Relaxed structures from a DFT study of these cases:
- Mg on In's site with added H near the interface of amorphous Al2O3 on bixbyite In2O3(001)
- Mg on In's site near the interface of amorphous Al2O3 on bixbyite In2O3(001)

They can include metastable forms and reference structures, such as a clean host or a free molecule. Learned potentials proposed many of the starting structures, and made any amorphous part.

A periodic cell (Al44HIn47MgO138, charge +2), relaxed in r2SCAN:
231
Lattice="10.1571 0 0 0 10.1571 0 0 0 26.5713" pbc="T T T"
O 6.498 4.042 0.106
O 1.968 4.543 0.275
O 3.878 9.482 0.336
In 2.677 7.78 0.931
In 0.211 9.838 1.047
In 7.876 2.702 1.095
In 0.078 4.978 1.057
In 7.596 7.761 1.121
In 5.293 0.579 1.226
In 2.703 2.793 1.212
In 5.339 5.435 1.232
O 9.31 1.243 2.083
O 1.183 6.446 2.136
O 6.306 9.101 2.125
O 4.199 4.039 2.216
O 3.999 6.797 2.32
O 1.711 9.172 2.405
O 3.659 1.339 2.531
O 8.739 4.14 2.47
O 6.786 6.343 2.515
O 9.065 8.658 2.467
O 6.505 1.742 2.613
O 1.372 3.631 2.669
In 7.82 0.121 3.3
In 2.645 5.25 3.278
In 9.969 2.679 3.646
In 0.472 7.769 3.637
In 5.513 7.758 3.638
In 4.906 2.674 3.732
In 2.655 0.156 3.963
In 7.783 5.225 4.035
O 4.003 8.719 4.744
O 1.335 1.706 4.814
O 6.427 3.679 4.802
O 9.103 6.809 4.835
O 8.736 1.266 4.859
O 3.636 4.139 4.888
O 1.727 6.353 4.868
O 6.788 9.188 4.854
O 6.313 6.437 5.236
O 1.25 9.113 5.211
O 4.085 1.333 5.271
O 9.192 4.034 5.253
In 0.151 0.515 6.191
In 2.662 2.705 6.188
In 7.761 2.683 6.177
In 5.192 4.891 6.191
In 0.159 5.582 6.193
In 2.681 7.769 6.179
In 7.737 7.769 6.195
In 5.216 9.95 6.169
O 9.169 9.139 7.144
O 6.326 1.335 7.158
O 1.245 4.053 7.192
O 4.101 6.425 7.204
O 6.761 4.086 7.513
O 3.649 9.193 7.542
O 1.69 1.292 7.584
O 1.351 6.823 7.625
O 6.419 8.727 7.639
O 9.088 1.754 7.654
O 3.992 3.65 7.651
O 8.742 6.375 7.653
In 7.747 0.171 8.361
In 2.665 5.227 8.414
In 5.506 2.635 8.7
In 0.47 2.74 8.749
In 4.877 7.776 8.723
In 10.008 7.867 8.663
In 7.724 5.159 9.017
In 2.673 0.164 9.07
O 6.759 1.232 9.932
O 3.983 1.703 9.932
O 9.103 3.756 9.931
O 6.484 6.78 9.885
O 1.35 8.771 9.901
O 8.745 9.243 9.915
O 1.698 4.132 9.968
O 3.656 6.377 9.95
O 6.295 3.999 10.222
O 1.207 1.374 10.349
O 4.118 9.127 10.313
O 9.491 6.599 10.459
H 0.012 6.929 11.088
In 7.727 2.7 11.194
Mg 0.216 4.803 11.206
In 5.201 5.512 11.191
In 7.749 7.858 11.214
In 5.173 0.504 11.317
In 2.615 2.685 11.31
In 2.733 7.818 11.297
In 0.134 10.026 11.3
O 4.074 4.008 12.149
O 7.263 5.833 12.336
O 1.246 6.445 12.264
O 6.275 9.02 12.274
O 9.138 1.505 12.396
O 8.306 4.702 12.375
O 6.402 1.791 12.606
O 9.103 8.809 12.627
O 1.179 3.685 12.694
O 4.181 6.814 12.665
O 1.702 9.179 12.666
O 3.59 1.296 12.844
In 2.677 5.247 13.339
In 7.653 0.139 13.441
In 0.44 7.721 13.801
In 4.891 2.719 13.851
In 10.089 2.621 13.986
In 5.405 7.817 14.058
In 2.555 0.06 14.298
In 7.913 5.31 14.413
O 3.791 4.25 14.774
O 8.898 7.055 14.851
O 6.959 8.962 14.896
O 1.087 1.358 15.131
O 6.714 3.554 15.09
O 4.1 9.047 15.093
O 8.687 1.114 15.197
O 5.794 1.212 15.168
O 6.059 6.099 15.157
O 2.101 6.298 15.184
O 9.405 4.136 15.264
O 1.089 8.889 15.451
Al 7.236 1.969 15.79
Al 8.005 8.121 15.984
Al 0 0.142 16.148
Al 4.763 0.168 16.139
O 3.359 1.208 16.283
Al 5.978 4.72 16.261
Al 3.032 4.909 16.26
O 1.591 3.837 16.373
Al 0.07 4.741 16.728
Al 1.651 7.288 16.663
Al 1.926 2.084 16.795
O 9.126 9.071 16.97
O 4.589 4.076 17.1
O 0.091 6.471 17.149
O 7.463 4.86 17.335
O 7.035 7.56 17.319
O 7.284 2.046 17.538
O 0.631 1.069 17.563
O 2.829 6.11 17.593
O 5.596 9.882 17.581
O 1.447 8.483 18.018
O 9.753 3.906 18.289
Al 7.988 3.441 18.414
Al 7.594 6.298 18.39
Al 9.864 8.146 18.415
O 2.431 2.797 18.472
Al 4.158 3.197 18.573
Al 5.848 8.273 18.585
Al 6.505 0.8 18.731
O 4.126 7.981 18.937
Al 0.751 0.711 19.317
Al 2.599 8.72 19.347
O 4.996 1.801 19.355
Al 1.078 3.598 19.377
Al 3.32 6.208 19.386
O 6.207 6.586 19.373
O 8.9 6.942 19.436
O 4.271 4.571 19.646
O 6.823 9.387 19.596
O 9.742 9.536 19.637
O 6.917 3.926 19.69
O 2.457 0.274 19.751
O 7.704 1.453 20.007
O 0.292 2.206 20.184
O 1.858 4.914 20.221
O 2.096 7.336 20.291
Al 5.938 5.336 20.598
Al 8.225 9.842 20.678
Al 3.943 1.017 20.778
Al 6.505 2.582 20.911
O 4.296 6.278 21.2
Al 8.572 6.79 21.263
Al 3.712 4.249 21.427
O 3.11 2.49 21.497
Al 9.292 2.286 21.606
Al 1.663 6.18 21.642
O 5.554 1.234 21.718
O 7.309 5.687 21.722
O 5.462 3.953 21.773
O 7.902 8.377 21.798
O 3.747 9.507 21.757
O 9.168 0.552 22.02
O 10.055 6.124 22.001
O 7.777 2.973 22.083
Al 4 7.73 22.193
O 0.172 3.407 22.522
O 2.506 4.692 22.671
Al 1.852 2.872 22.826
O 1.497 0.986 22.927
O 2.406 7.368 22.853
Al 6.947 4.247 23.084
Al 2.938 0.003 23.192
Al 6.95 8.301 23.346
Al 0.015 0.083 23.399
Al 9.962 4.971 23.412
Al 5.74 1.193 23.47
O 5.225 7.753 23.487
O 0.115 8.578 23.945
O 6.912 10.031 23.971
O 4.115 0.933 24.105
O 6.174 2.743 24.146
O 8.436 4.676 24.166
O 6.126 5.404 24.157
O 7.956 7.378 24.434
Al 1.761 7.719 24.532
O 1.688 3.164 24.605
O 0.866 5.887 24.561
O 2.496 9.367 24.649
O 9.504 1.068 24.774
Al 4.84 6.378 24.882
Al 2.342 4.893 25.163
O 4.124 4.604 25.316
Al 7.491 5.796 25.261
Al 7.936 0.364 25.366
O 3.141 6.825 25.439
Al 9.454 7.779 25.387
Al 0.483 2.264 25.564
Al 5.282 3.282 25.563
Al 3.237 0.485 25.738
O 6.029 6.749 26.284
O 0.883 8.085 26.32
O 8.617 9.158 26.302
O 4.232 2.019 26.421
O 1.602 1.182 26.523
O 6.949 1.185 26.505
O 8.796 6.347 26.539
O 9.603 3.236 26.551

A periodic cell (Al44HIn47MgO138, charge +2), relaxed in r2SCAN:
231
Lattice="10.1571 0 0 0 10.1571 0 0 0 26.5713" pbc="T T T"
O 6.497 4.04 0.107
O 1.969 4.54 0.271
O 3.879 9.482 0.336
In 2.68 7.778 0.926
In 0.21 9.838 1.037
In 7.877 2.702 1.092
In 0.08 4.978 1.051
In 7.591 7.762 1.113
In 5.293 0.582 1.225
In 2.704 2.796 1.212
In 5.335 5.435 1.229
O 9.312 1.246 2.079
O 1.193 6.439 2.132
O 6.304 9.104 2.121
O 4.199 4.043 2.229
O 3.998 6.797 2.321
O 9.063 8.665 2.45
O 1.712 9.173 2.394
O 3.659 1.345 2.531
O 8.743 4.138 2.466
O 6.784 6.343 2.502
O 6.501 1.749 2.613
O 1.378 3.627 2.676
In 7.818 0.124 3.291
In 2.648 5.248 3.289
In 9.968 2.676 3.646
In 0.469 7.765 3.614
In 5.511 7.761 3.632
In 4.905 2.677 3.739
In 2.65 0.164 3.951
In 7.787 5.229 4.02
O 4 8.733 4.735
O 1.328 1.706 4.83
O 6.431 3.684 4.808
O 9.101 6.811 4.779
O 6.786 9.194 4.846
O 8.725 1.269 4.853
O 3.637 4.144 4.918
O 1.725 6.345 4.88
O 6.315 6.44 5.214
O 1.24 9.113 5.183
O 4.079 1.337 5.27
O 9.202 4.026 5.252
In 0.126 0.483 6.176
In 2.663 2.694 6.199
In 7.75 2.693 6.186
In 5.233 4.898 6.203
In 0.135 5.59 6.184
In 2.669 7.801 6.162
In 7.749 7.772 6.173
In 5.219 9.958 6.167
O 6.305 1.354 7.168
O 4.125 6.462 7.173
O 9.176 9.114 7.165
O 1.219 4.042 7.281
O 8.729 6.36 7.533
O 3.643 9.205 7.539
O 1.674 1.285 7.581
O 9.054 1.716 7.62
O 6.795 4.117 7.56
O 1.343 6.842 7.606
O 6.411 8.729 7.622
O 3.995 3.664 7.662
In 2.685 5.283 8.273
In 7.727 0.149 8.358
In 0.399 2.665 8.715
In 5.532 2.675 8.732
In 4.869 7.794 8.732
In 9.967 7.8 8.726
In 2.679 0.175 9.07
In 7.814 5.238 9.079
O 6.759 1.242 9.929
O 6.389 6.811 9.899
O 1.338 8.801 9.886
O 8.739 9.277 9.926
O 3.974 1.724 9.959
O 9.202 3.697 9.954
O 3.586 6.337 9.953
O 1.802 4.384 10.14
O 6.357 4.02 10.248
O 1.203 1.437 10.334
O 9.224 6.478 10.278
O 4.096 9.126 10.316
H 2.442 5.013 10.53
In 7.764 2.691 11.195
In 5.213 5.52 11.195
In 7.8 7.807 11.2
In 5.197 0.487 11.309
Mg 0.086 5.017 11.258
In 2.688 7.825 11.298
In 0.122 10.033 11.283
In 2.602 2.615 11.416
O 4.051 4.015 12.131
O 1.262 6.44 12.298
O 6.295 9.004 12.26
O 9.151 1.492 12.4
O 8.324 4.701 12.38
O 7.259 5.809 12.368
O 6.412 1.787 12.602
O 9.1 8.819 12.628
O 1.177 3.687 12.705
O 4.177 6.817 12.654
O 1.694 9.214 12.652
O 3.605 1.281 12.871
In 7.658 0.123 13.433
In 2.679 5.252 13.371
In 0.415 7.738 13.766
In 4.915 2.716 13.855
In 10.093 2.616 13.99
In 5.415 7.813 14.041
In 2.555 0.04 14.318
In 7.921 5.307 14.429
O 3.807 4.231 14.779
O 8.902 7.054 14.855
O 6.958 8.959 14.898
O 1.091 1.351 15.136
O 6.725 3.548 15.094
O 4.11 9.035 15.091
O 8.693 1.105 15.197
O 5.798 1.209 15.175
O 6.06 6.095 15.162
O 2.146 6.279 15.216
O 9.413 4.131 15.273
O 1.087 8.873 15.439
Al 7.245 1.959 15.793
Al 8.006 8.119 15.985
Al 0.003 0.135 16.147
Al 4.772 0.156 16.139
O 3.361 1.187 16.293
Al 5.983 4.714 16.263
Al 3.046 4.901 16.271
O 1.603 3.826 16.378
Al 0.082 4.731 16.735
Al 1.661 7.272 16.668
Al 1.932 2.073 16.799
O 9.13 9.065 16.971
O 4.598 4.068 17.106
O 0.099 6.461 17.152
O 7.468 4.854 17.338
O 7.04 7.554 17.322
O 7.293 2.038 17.542
O 0.635 1.06 17.566
O 2.833 6.093 17.617
O 5.605 9.874 17.582
O 1.454 8.476 18.015
O 9.762 3.9 18.296
Al 7.996 3.436 18.416
Al 7.597 6.291 18.391
Al 9.87 8.137 18.413
O 2.438 2.788 18.478
Al 4.165 3.19 18.578
Al 5.854 8.267 18.587
Al 6.512 0.792 18.733
O 4.132 7.979 18.943
Al 0.754 0.703 19.319
Al 2.602 8.712 19.346
O 5.002 1.793 19.358
Al 1.087 3.589 19.385
Al 3.333 6.204 19.395
O 6.21 6.577 19.375
O 8.905 6.934 19.437
O 6.829 9.38 19.598
O 9.748 9.526 19.638
O 6.923 3.917 19.692
O 4.28 4.563 19.652
O 2.461 0.265 19.753
O 7.71 1.444 20.012
O 0.297 2.197 20.188
O 1.87 4.897 20.241
O 2.098 7.327 20.291
Al 5.942 5.326 20.598
Al 8.231 9.834 20.679
Al 3.946 1.01 20.779
Al 6.508 2.573 20.912
O 4.298 6.273 21.201
Al 8.575 6.783 21.263
Al 3.711 4.242 21.43
O 3.112 2.483 21.5
Al 9.294 2.279 21.607
Al 1.666 6.174 21.646
O 5.556 1.227 21.72
O 7.312 5.68 21.723
O 5.464 3.946 21.776
O 7.906 8.37 21.799
O 3.749 9.502 21.761
O 9.171 0.545 22.022
O 10.058 6.118 22.002
O 7.779 2.966 22.086
Al 4.002 7.725 22.193
O 0.174 3.401 22.523
O 2.515 4.685 22.687
Al 1.855 2.865 22.828
O 1.499 0.98 22.929
O 2.409 7.363 22.854
Al 6.948 4.24 23.083
Al 2.94 10.155 23.194
Al 6.952 8.296 23.345
Al 0.018 0.078 23.4
Al 9.962 4.965 23.412
Al 5.741 1.188 23.471
O 5.227 7.747 23.486
O 0.117 8.571 23.943
O 6.912 10.026 23.97
O 4.115 0.929 24.108
O 6.176 2.737 24.148
O 8.436 4.67 24.167
O 6.126 5.397 24.157
O 7.957 7.37 24.431
Al 1.762 7.715 24.532
O 1.691 3.156 24.608
O 0.865 5.881 24.561
O 2.496 9.364 24.651
O 9.506 1.063 24.774
Al 4.841 6.375 24.88
Al 2.344 4.886 25.155
O 4.126 4.602 25.321
Al 7.491 5.79 25.26
Al 7.936 0.361 25.363
O 3.143 6.823 25.438
Al 9.455 7.772 25.384
Al 0.483 2.26 25.564
Al 5.284 3.28 25.562
Al 3.237 0.484 25.738
O 6.028 6.748 26.28
O 0.882 8.079 26.318
O 8.617 9.153 26.294
O 4.233 2.019 26.422
O 1.602 1.179 26.523
O 6.952 1.181 26.506
O 9.604 3.235 26.548
O 8.797 6.343 26.537

A periodic cell (Al44HIn47MgO138, charge +2), relaxed in r2SCAN:
231
Lattice="10.1571 0 0 0 10.1571 0 0 0 26.5713" pbc="T T T"
O 6.506 4.047 0.107
O 1.981 4.532 0.287
O 3.893 9.485 0.34
In 2.692 7.783 0.941
In 7.89 2.705 1.1
In 0.092 4.975 1.075
In 7.613 7.765 1.132
In 0.226 9.842 1.054
In 5.308 0.582 1.235
In 2.718 2.788 1.232
In 5.36 5.44 1.248
O 9.325 1.248 2.087
O 1.207 6.446 2.138
O 6.321 9.104 2.132
O 4.217 4.039 2.225
O 4.017 6.8 2.328
O 1.729 9.176 2.407
O 3.678 1.34 2.542
O 8.751 4.139 2.475
O 6.806 6.346 2.521
O 9.084 8.665 2.467
O 6.52 1.748 2.618
O 1.387 3.633 2.684
In 7.836 0.126 3.31
In 2.667 5.251 3.294
In 0.49 7.769 3.639
In 4.928 2.678 3.748
In 9.984 2.675 3.662
In 5.531 7.76 3.652
In 2.674 0.155 3.975
In 7.799 5.224 4.045
O 1.352 1.699 4.825
O 6.449 3.678 4.827
O 9.12 6.809 4.814
O 4.019 8.721 4.756
O 8.75 1.266 4.869
O 3.664 4.144 4.901
O 1.744 6.355 4.876
O 6.807 9.189 4.86
O 6.329 6.438 5.24
O 1.266 9.108 5.212
O 4.106 1.335 5.279
O 9.211 4.031 5.254
In 0.162 0.495 6.201
In 2.681 2.709 6.192
In 7.786 2.694 6.206
In 5.227 4.893 6.221
In 0.17 5.585 6.196
In 2.691 7.77 6.194
In 7.767 7.768 6.197
In 5.239 9.954 6.181
O 6.347 1.34 7.174
O 1.258 4.047 7.192
O 4.114 6.424 7.213
O 9.2 9.115 7.178
O 3.668 9.194 7.549
O 1.713 1.29 7.585
O 9.111 1.731 7.649
O 6.803 4.107 7.562
O 8.747 6.357 7.596
O 1.363 6.818 7.638
O 6.439 8.726 7.641
O 4.011 3.652 7.663
In 7.77 0.156 8.372
In 2.67 5.227 8.414
In 0.487 2.718 8.739
In 5.539 2.654 8.713
In 4.896 7.772 8.721
In 9.999 7.8 8.725
In 2.693 0.175 9.069
In 7.797 5.208 9.084
O 6.765 1.217 9.942
O 9.1 3.662 9.922
O 6.447 6.787 9.911
O 1.367 8.785 9.896
O 8.758 9.247 9.943
O 4.002 1.718 9.952
O 1.696 4.126 9.967
O 3.64 6.384 9.961
O 6.304 4.004 10.254
O 4.143 9.142 10.306
O 1.226 1.376 10.368
O 9.378 6.495 10.39
Mg 0.141 4.754 11.133
In 7.718 2.679 11.202
In 5.185 5.514 11.189
In 7.816 7.795 11.217
In 5.195 0.493 11.318
In 2.623 2.7 11.311
In 2.754 7.865 11.276
In 0.145 10.019 11.299
H 0.358 6.743 11.4
O 1.092 6.536 12.102
O 4.059 4.028 12.196
O 6.285 8.97 12.28
O 9.149 1.513 12.41
O 8.299 4.657 12.383
O 7.255 5.79 12.355
O 6.397 1.762 12.626
O 9.11 8.824 12.65
O 1.177 3.766 12.701
O 4.095 6.81 12.684
O 1.711 9.172 12.679
O 3.568 1.324 12.867
In 7.659 0.116 13.435
In 2.649 5.258 13.376
In 0.418 7.757 13.844
In 4.885 2.731 13.854
In 10.075 2.655 13.968
In 5.383 7.829 14.049
In 2.528 0.083 14.312
In 7.904 5.332 14.413
O 3.809 4.318 14.823
O 8.844 7.092 14.859
O 6.907 9.005 14.925
O 1.843 6.459 14.959
O 1.06 1.412 15.141
O 6.706 3.562 15.085
O 4.068 9.042 15.099
O 8.662 1.115 15.206
O 5.746 1.244 15.196
O 6.042 6.112 15.159
O 9.393 4.152 15.261
O 1.05 8.978 15.469
Al 7.212 1.97 15.79
Al 7.963 8.15 15.993
Al 4.742 0.159 16.144
Al 10.108 0.175 16.154
O 3.328 1.195 16.292
Al 5.98 4.727 16.255
O 1.587 3.845 16.36
Al 3.11 4.752 16.377
Al 1.622 7.306 16.592
Al 0.061 4.754 16.716
Al 1.892 2.069 16.787
O 9.097 9.082 16.985
O 4.633 4.01 17.137
O 0.088 6.477 17.139
O 7.456 4.865 17.335
O 7.01 7.557 17.322
O 7.276 2.041 17.54
O 2.842 6.119 17.47
O 0.605 1.077 17.577
O 5.576 9.878 17.591
O 1.451 8.463 17.997
O 9.745 3.902 18.268
O 2.43 2.811 18.449
Al 7.979 3.442 18.404
Al 7.592 6.303 18.389
Al 9.867 8.143 18.404
Al 4.165 3.156 18.617
Al 5.838 8.264 18.586
Al 6.509 0.786 18.733
O 4.113 7.944 18.907
Al 0.749 0.706 19.326
Al 2.601 8.719 19.321
O 4.999 1.772 19.375
Al 1.063 3.602 19.358
Al 3.285 6.197 19.361
O 6.211 6.581 19.381
O 8.903 6.94 19.43
O 4.252 4.569 19.642
O 6.822 9.374 19.597
O 9.749 9.526 19.64
O 2.462 0.27 19.741
O 6.909 3.912 19.687
O 7.706 1.438 20.011
O 1.825 4.96 20.137
O 0.297 2.211 20.182
O 2.104 7.35 20.286
Al 5.949 5.338 20.604
Al 8.229 9.834 20.68
Al 3.954 1.002 20.796
Al 6.517 2.571 20.919
O 4.303 6.267 21.206
Al 8.58 6.789 21.262
Al 3.74 4.253 21.437
O 3.123 2.493 21.487
Al 9.3 2.281 21.61
Al 1.665 6.186 21.627
O 5.565 1.23 21.733
O 7.324 5.679 21.72
O 5.476 3.949 21.773
O 7.907 8.373 21.8
O 3.755 9.505 21.761
O 9.181 0.547 22.018
O 10.062 6.125 22
O 7.787 2.969 22.085
Al 4.008 7.722 22.196
O 0.176 3.405 22.518
O 2.484 4.694 22.611
Al 1.857 2.873 22.814
O 1.512 0.985 22.923
O 2.412 7.367 22.851
Al 6.965 4.245 23.091
Al 2.949 10.156 23.2
Al 0.028 0.083 23.402
Al 9.979 4.971 23.413
Al 6.96 8.301 23.355
Al 5.753 1.192 23.483
O 5.234 7.753 23.488
O 0.126 8.578 23.948
O 6.926 10.032 23.977
O 4.125 0.932 24.11
O 6.186 2.745 24.149
O 8.452 4.678 24.168
O 6.142 5.407 24.157
O 7.968 7.379 24.439
Al 1.771 7.716 24.537
O 1.698 3.176 24.594
O 0.885 5.884 24.561
O 2.507 9.365 24.656
O 9.52 1.073 24.773
Al 4.852 6.374 24.887
Al 2.35 4.897 25.185
O 4.128 4.599 25.288
Al 7.504 5.797 25.269
Al 7.952 0.368 25.372
O 3.152 6.821 25.446
Al 9.465 7.784 25.395
Al 0.499 2.273 25.566
Al 5.29 3.284 25.567
Al 3.249 0.488 25.746
O 6.038 6.746 26.287
O 0.896 8.084 26.322
O 8.631 9.163 26.306
O 4.244 2.022 26.426
O 1.617 1.188 26.522
O 6.962 1.19 26.507
O 8.81 6.349 26.544
O 9.616 3.242 26.551

A periodic cell (Al44HIn47MgO138, charge +2), relaxed in r2SCAN:
231
Lattice="10.1571 0 0 0 10.1571 0 0 0 26.5713" pbc="T T T"
O 6.51 4.051 0.103
O 1.974 4.541 0.275
O 3.889 9.488 0.336
In 2.688 7.785 0.927
In 0.219 9.845 1.044
In 7.887 2.711 1.095
In 0.086 4.984 1.054
In 7.602 7.769 1.122
In 5.303 0.585 1.228
In 2.712 2.797 1.216
In 5.346 5.443 1.228
O 9.323 1.253 2.092
O 1.202 6.448 2.126
O 6.314 9.11 2.131
O 4.213 4.044 2.215
O 4.008 6.804 2.32
O 1.724 9.178 2.399
O 3.674 1.346 2.535
O 8.752 4.144 2.47
O 6.792 6.348 2.508
O 9.075 8.672 2.457
O 6.521 1.753 2.616
O 1.39 3.634 2.681
In 7.833 0.13 3.301
In 2.662 5.256 3.278
In 0.485 7.772 3.619
In 5.518 7.763 3.638
In 4.928 2.684 3.731
In 9.983 2.681 3.653
In 2.672 0.154 3.961
In 7.79 5.231 4.029
O 1.348 1.697 4.819
O 6.442 3.685 4.822
O 9.112 6.816 4.781
O 4.013 8.724 4.754
O 8.749 1.265 4.88
O 3.669 4.152 4.89
O 1.739 6.354 4.864
O 6.796 9.203 4.853
O 9.202 4.03 5.249
O 6.317 6.445 5.226
O 1.259 9.106 5.201
O 4.114 1.336 5.266
In 0.16 0.49 6.191
In 2.698 2.709 6.159
In 7.769 2.693 6.187
In 5.219 4.903 6.214
In 0.158 5.59 6.172
In 2.681 7.769 6.183
In 7.761 7.787 6.167
In 5.231 9.954 6.181
O 6.346 1.344 7.182
O 1.278 4.048 7.158
O 4.104 6.428 7.212
O 9.188 9.14 7.178
O 8.717 6.375 7.522
O 3.655 9.191 7.546
O 1.739 1.258 7.555
O 6.788 4.11 7.566
O 1.341 6.814 7.62
O 6.421 8.719 7.64
O 9.101 1.777 7.699
O 3.996 3.654 7.668
In 7.747 0.141 8.382
In 2.654 5.241 8.407
In 0.64 2.7 8.708
In 5.515 2.657 8.73
In 4.859 7.785 8.735
In 9.972 7.776 8.723
H 8.564 2.882 8.943
In 2.683 0.14 9.085
In 7.717 5.318 9.051
O 8.918 3.477 9.652
O 6.384 6.823 9.944
O 1.335 8.758 9.891
O 8.74 9.223 9.936
O 6.758 1.24 9.952
O 3.977 1.713 9.951
O 1.607 4.163 9.975
O 3.603 6.368 9.958
O 1.226 1.363 10.345
O 6.309 4.03 10.256
O 9.229 6.384 10.26
O 4.093 9.12 10.331
In 5.158 5.516 11.194
In 7.826 7.77 11.229
In 5.165 0.476 11.33
In 2.591 2.698 11.335
In 7.653 2.699 11.287
Mg 0.257 5.069 11.263
In 2.689 7.81 11.303
In 0.126 10.012 11.285
O 4.061 4.003 12.164
O 8.436 4.594 12.31
O 1.277 6.46 12.32
O 6.303 8.983 12.268
O 9.126 1.506 12.383
O 7.362 5.697 12.352
O 6.365 1.746 12.65
O 9.108 8.806 12.637
O 1.179 3.715 12.692
O 4.182 6.814 12.67
O 1.692 9.201 12.663
O 3.569 1.297 12.854
In 7.663 0.107 13.436
In 2.69 5.257 13.374
In 0.433 7.739 13.798
In 4.861 2.7 13.88
In 10.085 2.636 13.964
In 5.403 7.832 14.054
In 2.541 0.063 14.309
In 7.92 5.309 14.405
O 3.804 4.253 14.798
O 8.893 7.061 14.85
O 6.949 8.973 14.913
O 1.072 1.376 15.13
O 6.722 3.555 15.081
O 6.064 6.104 15.145
O 4.092 9.05 15.095
O 8.678 1.112 15.19
O 5.771 1.226 15.203
O 2.132 6.303 15.216
O 9.412 4.149 15.255
O 1.082 8.9 15.453
Al 7.232 1.967 15.79
Al 7.999 8.122 15.989
Al 10.145 0.153 16.146
Al 4.747 0.165 16.154
Al 5.978 4.723 16.25
O 3.34 1.203 16.288
Al 3.037 4.918 16.283
O 1.592 3.846 16.378
Al 0.068 4.748 16.728
Al 1.656 7.288 16.679
Al 1.915 2.092 16.796
O 9.12 9.076 16.973
O 4.599 4.085 17.112
O 0.09 6.477 17.149
O 7.463 4.863 17.331
O 7.029 7.56 17.323
O 7.289 2.046 17.539
O 0.623 1.076 17.565
O 2.825 6.108 17.622
O 5.586 9.882 17.593
O 1.446 8.488 18.026
O 9.753 3.913 18.289
Al 7.988 3.446 18.411
Al 7.59 6.297 18.392
Al 9.86 8.153 18.416
O 2.43 2.804 18.474
Al 4.16 3.202 18.58
Al 5.847 8.275 18.592
Al 6.506 0.801 18.734
O 4.125 7.987 18.951
Al 0.75 0.717 19.319
O 4.997 1.804 19.359
Al 1.079 3.605 19.381
Al 3.326 6.215 19.403
O 6.205 6.587 19.378
O 8.899 6.945 19.437
Al 2.597 8.724 19.357
O 6.827 9.388 19.598
O 9.742 9.541 19.64
O 6.92 3.929 19.69
O 4.272 4.573 19.657
O 2.456 0.279 19.755
O 7.704 1.454 20.011
O 0.293 2.213 20.187
O 1.859 4.913 20.237
O 2.095 7.34 20.301
Al 5.94 5.337 20.601
Al 8.226 9.847 20.681
Al 3.945 1.021 20.78
Al 6.508 2.584 20.912
O 4.298 6.281 21.206
Al 8.574 6.794 21.265
Al 3.714 4.25 21.435
O 3.112 2.493 21.503
Al 9.296 2.29 21.61
O 5.557 1.237 21.721
O 7.312 5.69 21.724
Al 1.664 6.183 21.651
O 5.465 3.955 21.778
O 7.905 8.381 21.801
O 3.748 9.511 21.76
O 9.17 0.557 22.023
O 10.056 6.128 22.007
O 7.78 2.978 22.085
Al 4.002 7.734 22.197
O 0.176 3.41 22.529
O 2.513 4.694 22.684
Al 1.856 2.873 22.83
O 1.5 0.988 22.929
O 2.41 7.37 22.86
Al 6.95 4.251 23.085
Al 2.941 0.007 23.195
Al 6.954 8.305 23.349
Al 0.018 0.086 23.4
Al 9.963 4.974 23.417
Al 5.744 1.197 23.472
O 5.229 7.758 23.489
O 0.119 8.581 23.945
O 6.916 10.036 23.974
O 4.119 0.937 24.108
O 6.179 2.746 24.148
O 8.438 4.678 24.17
O 6.129 5.408 24.158
O 7.96 7.38 24.435
Al 1.764 7.724 24.537
O 1.699 3.162 24.609
O 0.87 5.887 24.565
O 2.501 9.372 24.654
O 9.511 1.071 24.777
Al 4.845 6.385 24.883
Al 2.348 4.892 25.162
O 4.13 4.61 25.322
Al 7.494 5.798 25.265
Al 7.942 0.37 25.367
O 3.146 6.83 25.442
Al 9.458 7.783 25.388
Al 0.491 2.266 25.567
Al 5.29 3.288 25.565
Al 3.246 0.491 25.74
O 6.034 6.758 26.282
O 0.887 8.089 26.32
O 8.622 9.163 26.3
O 4.242 2.024 26.423
O 1.61 1.185 26.527
O 6.959 1.191 26.51
O 8.802 6.351 26.541
O 9.612 3.24 26.551
